Relaxed point defects in AgCd2BS4 (I-42m)

Each is one defect in a periodic cell, named by the atoms that it adds and removes. Nearby atoms may have rearranged, and its site needn't be the most stable one. Unless it was free, the lattice is the bulk crystal's, which may come from another functional.

One S vacancy (Ag6B6Cd12S23, charge +2), loosely relaxed in r2SCAN:
47
Lattice="-8.5144 2.8381 -5.1223 -2.8381 8.5144 5.1223 2.8381 8.5144 -5.1223" pbc="T T T"
Cd -5.651 8.493 -7.671
S -4.511 6.774 -6.284
S -6.837 10.196 -6.202
S -1.234 10.152 -6.184
S -6.822 15.809 -6.202
B -5.656 5.706 -5.163
Ag -2.864 8.384 -5.202
B -0.073 11.327 -5.151
B -6.02 11.014 -4.784
S -4.486 4.636 -4.059
S -6.717 6.936 -4.104
S -4.514 10.234 -4.122
S 1.074 10.186 -4.074
S -6.832 12.474 -4.065
S -1.227 12.47 -4.076
S -4.534 15.81 -4.086
S -6.831 18.114 -4.099
S -1.113 6.863 -4.047
Cd -5.28 2.621 -2.969
Cd -8.718 6.072 -3.013
Cd -2.75 5.698 -2.562
Cd -5.618 14.126 -2.554
Cd -0.039 14.161 -2.56
Cd -5.607 8.529 -2.496
Cd -0.063 8.554 -2.504
Cd -8.576 11.373 -2.479
Cd -2.871 11.355 -2.507
Cd -2.848 16.962 -2.531
S -1.742 3.932 -1.074
S -3.869 7.422 -1.115
S -7.362 9.643 -1.071
S -1.671 9.729 -1.004
S -3.97 13.044 -1.017
S -9.688 13.064 -1.01
S -1.665 15.324 -1.04
Ag -0.097 5.653 0.004
B -8.502 8.465 -0.038
B -2.803 8.554 0.027
Ag -5.652 11.347 0.045
Ag -0.06 11.433 -0.01
B -2.818 14.207 0.041
Ag -5.397 5.941 0.26
S -1.689 7.375 1.098
S -3.994 9.635 1.102
S -1.706 13.075 1.132
Cd -2.837 11.342 2.563
Ag -2.858 8.509 5.087

One S vacancy (Ag6B6Cd12S23), loosely relaxed in r2SCAN:
47
Lattice="-8.5144 2.8381 -5.1223 -2.8381 8.5144 5.1223 2.8381 8.5144 -5.1223" pbc="T T T"
Ag -5.637 11.422 -10.041
Cd -5.595 8.548 -7.761
Cd -3.132 11.824 -7.414
Cd -5.197 13.88 -7.402
S -4.489 6.838 -6.266
S -1.224 10.3 -6.258
S -6.7 15.828 -6.274
S -6.871 10.157 -6.184
Ag -3.116 13.887 -5.479
Ag -2.711 8.45 -5.313
B -5.631 5.722 -5.157
B -0.045 11.359 -5.12
B -6.023 11.002 -4.798
S -4.511 4.535 -4.131
S -6.813 6.849 -4.12
S -4.541 10.203 -4.102
S -6.829 12.485 -4.107
S -1.233 12.548 -4.118
S -4.461 15.818 -4.143
S -1.11 6.839 -4.038
S 1.172 10.344 -3.953
S -6.683 18.231 -3.985
Cd -2.851 5.671 -2.609
Cd 0.001 8.597 -2.598
Cd 0.012 14.132 -2.556
Cd -5.611 14.179 -2.581
Cd -5.656 8.418 -2.534
Cd -8.573 11.36 -2.505
Cd -2.841 11.375 -2.544
Cd -2.894 17.037 -2.547
S -1.738 3.963 -1.105
S -3.961 7.333 -1.051
S -7.34 9.653 -1.105
S -1.693 9.675 -1.062
S -9.657 13.095 -1.089
S -3.956 13.066 -1.054
S -1.64 15.379 -1.054
Ag -0.033 11.494 -0.17
Ag -0.112 5.582 0.034
B -8.485 8.5 -0.013
B -2.841 8.513 0.005
Ag -5.675 11.321 0.004
B -2.794 14.237 0.003
S -1.69 7.373 1.081
S -3.988 9.643 1.082
S -1.681 13.079 1.082
Cd -2.848 11.36 2.544

One S vacancy (Ag6B6Cd12S23, charge -2), loosely relaxed in r2SCAN:
47
Lattice="-8.5144 2.8381 -5.1223 -2.8381 8.5144 5.1223 2.8381 8.5144 -5.1223" pbc="T T T"
Ag -5.607 11.52 -10.027
Cd -5.577 8.471 -7.819
Cd -3.8 11.736 -6.575
S -4.437 6.746 -6.324
S -6.87 9.968 -6.227
S -1.294 10.353 -6.199
S -6.744 15.902 -6.233
B -5.634 5.673 -5.206
Ag -2.778 8.451 -5.164
B -5.578 10.999 -5.231
B -0.063 11.335 -5.09
S -6.852 6.865 -4.285
S -6.608 12.384 -4.328
S -4.53 15.954 -4.057
S -4.71 4.476 -4.047
S -1.142 6.773 -4.038
S -4.556 9.969 -3.976
S -1.215 12.54 -4.037
S -6.73 18.323 -3.971
S 1.173 10.367 -3.934
Cd -2.96 5.571 -2.681
Cd -8.328 11.421 -2.704
Cd -5.619 14.098 -2.734
Cd 0.125 8.502 -2.627
Cd -2.864 11.247 -2.571
Cd -5.746 8.312 -2.486
Cd -0.015 14.195 -2.512
Cd -2.945 17.159 -2.512
Cd -7.741 5.738 -2.092
S -9.6 13.036 -1.212
S -1.768 3.951 -1.111
S -3.866 7.36 -1.072
S -1.606 9.638 -1.06
S -7.372 9.669 -1.106
S -3.974 13.025 -1.122
S -1.716 15.407 -1.068
Ag -5.651 5.584 -0.324
Ag 0.057 11.409 -0.17
Ag -0.198 5.668 -0.093
B -2.799 8.536 0.024
B -8.556 8.599 0.039
Ag -5.812 11.456 0.009
B -2.834 14.203 -0.04
S -4.013 9.681 1.034
S -1.697 13.026 0.999
S -1.696 7.42 1.152
Cd -2.852 11.36 2.548

One S vacancy (Ag6B6Cd12S23, charge -1, atomic moments summing to 0.5 μB), loosely relaxed in r2SCAN:
47
Lattice="-8.5144 2.8381 -5.1223 -2.8381 8.5144 5.1223 2.8381 8.5144 -5.1223" pbc="T T T"
Ag -5.606 11.443 -10.037
Cd -5.567 8.444 -7.798
Cd -3.544 11.778 -6.847
S -4.459 6.749 -6.259
S -6.801 10.058 -6.25
S -1.256 10.347 -6.221
S -6.735 15.886 -6.241
Ag -2.741 8.44 -5.223
B -5.645 5.664 -5.143
B -5.694 11.059 -5.102
B -0.051 11.382 -5.107
S -6.84 6.857 -4.181
S -6.682 12.429 -4.248
S -4.498 10.073 -4.055
S -1.229 12.576 -4.095
S -4.504 15.884 -4.088
S -4.69 4.463 -4.004
S -1.126 6.789 -4.031
S 1.168 10.353 -3.941
S -6.697 18.267 -3.95
Cd -2.914 5.579 -2.663
Cd 0.08 8.523 -2.603
Cd -2.829 11.318 -2.576
Cd -8.412 11.409 -2.636
Cd -5.624 14.108 -2.649
Cd -5.686 8.398 -2.531
Cd -0.001 14.192 -2.547
Cd -2.918 17.116 -2.528
Cd -8.041 5.525 -2.27
S -1.723 3.965 -1.101
S -3.915 7.332 -1.078
S -1.651 9.646 -1.079
S -7.349 9.667 -1.104
S -9.629 13.042 -1.141
S -3.958 13.025 -1.083
S -1.684 15.399 -1.056
Ag -5.88 5.643 -0.336
Ag 0.02 11.418 -0.163
Ag -0.101 5.668 -0.064
B -2.826 8.519 0.003
B -8.516 8.562 0.017
Ag -5.797 11.437 0.049
B -2.814 14.21 -0.017
S -4.012 9.662 1.037
S -1.692 13.03 1.034
S -1.683 7.405 1.101
Cd -2.848 11.334 2.546

One S vacancy (Ag6B6Cd12S23, charge +1, atomic moments summing to 0.5 μB), relaxed in r2SCAN:
47
Lattice="-8.5144 2.8381 -5.1223 -2.8381 8.5144 5.1223 2.8381 8.5144 -5.1223" pbc="T T T"
Ag -5.663 11.382 -10.166
Cd -5.633 8.496 -7.731
Cd -3.091 11.602 -7.67
S -4.499 6.811 -6.257
S -1.28 10.31 -6.268
S -6.676 15.773 -6.288
S -6.866 10.153 -6.196
Ag -2.744 8.435 -5.297
B -5.643 5.712 -5.154
B -0.08 11.364 -5.144
B -6.025 11.003 -4.807
S -4.531 4.547 -4.094
S -1.124 6.841 -4.057
S -6.788 6.857 -4.095
S -4.524 10.216 -4.142
S -6.841 12.475 -4.117
S -1.227 12.506 -4.061
S -4.495 15.825 -4.084
S -6.766 18.141 -4.063
S 1.084 10.24 -4.035
Cd -8.264 5.418 -2.58
Cd -2.806 5.642 -2.613
Cd -5.634 14.133 -2.576
Cd -5.646 8.48 -2.543
Cd -0.058 8.556 -2.547
Cd -2.875 11.347 -2.518
Cd -8.572 11.359 -2.497
Cd 0.039 14.131 -2.531
Cd -2.886 17.055 -2.508
S -1.741 3.959 -1.078
S -3.865 7.422 -1.148
S -7.334 9.65 -1.088
S -9.671 13.082 -1.063
S -1.657 15.348 -1.07
S -1.658 9.725 -1.01
S -3.973 13.05 -1.044
Ag -0.03 11.532 -0.13
Ag -0.098 5.601 0.035
B -8.468 8.467 -0.04
B -2.806 8.549 0.022
Ag -5.666 11.342 0.007
B -2.81 14.225 0.006
Ag -5.444 5.891 0.152
S -1.689 7.373 1.089
S -3.998 9.637 1.088
S -1.715 13.068 1.095
Cd -2.865 11.347 2.556
